Relaxed point defects in CaY4AgAlBi (Fmmm)

Each is one defect in a periodic cell, named by the atoms that it adds and removes. Nearby atoms may have rearranged, and its site needn't be the most stable one. Unless it was free, the lattice is the bulk crystal's, which may come from another functional.

One Ca vacancy (Ag8Al8Bi8Ca7Y32), relaxed in r2SCAN:
63
Lattice="0 -11.5725 0 0 0 13.5396 -11.3428 17.3588 -6.7698" pbc="T T T"
Y -9.524 5.867 -4.825
Y -11.25 9.717 -4.814
Y -11.338 13.386 -4.77
Bi -8.507 2.893 -3.393
Bi -8.507 8.679 -3.348
Y -5.671 -1.832 -1.991
Y -5.671 1.822 -1.996
Y -7.457 5.788 -1.964
Y -3.89 5.794 -1.971
Y -9.558 11.571 -1.964
Ag -0.038 -10.077 0
Al -1.439 -5.803 0
Ca -2.817 -2.893 0
Al -7.126 0.003 0
Al -4.193 -0.004 0
Ca -8.507 2.893 0
Ca -2.827 2.903 0
Ag -5.666 4.288 0
Al -9.888 5.783 0
Ag -5.663 7.28 0
Ca -8.507 8.679 0
Y -5.671 -1.832 1.991
Y -1.76 -0.008 1.975
Y -5.671 1.822 1.996
Y -7.457 5.788 1.964
Y -3.89 5.794 1.971
Y -9.558 11.571 1.964
Bi -8.507 8.679 3.348
Bi -2.849 -2.898 3.394
Bi -8.507 2.893 3.393
Bi -2.822 2.898 3.376
Y -0.001 -9.74 4.778
Y -1.781 -5.794 4.799
Y 0 -1.822 4.773
Y -7.491 -0.081 4.825
Y -3.911 0.008 4.795
Y -5.676 3.972 4.77
Y -9.524 5.867 4.825
Y -5.764 7.641 4.814
Y -11.25 9.717 4.814
Y -11.338 13.386 4.77
Ag -0.008 -7.28 6.77
Ag -0.005 -4.288 6.77
Ca -2.845 -2.903 6.77
Ag -5.634 -1.496 6.77
Al -1.478 0.004 6.77
Ag -5.697 1.483 6.77
Ca -8.507 2.893 6.77
Ca -2.855 2.893 6.77
Al -7.128 5.761 6.77
Al -4.232 5.803 6.77
Al -9.886 11.598 6.77
Ag -11.317 15.875 6.77
Y -1.781 -5.794 8.74
Y -7.491 -0.081 8.715
Y -3.911 0.008 8.745
Y -5.764 7.641 8.726
Y -0.001 -9.74 8.761
Y 0 -1.822 8.766
Y -5.676 3.972 8.769
Bi -2.849 -2.898 10.146
Bi -2.822 2.898 10.164
Y -1.76 -0.008 11.564
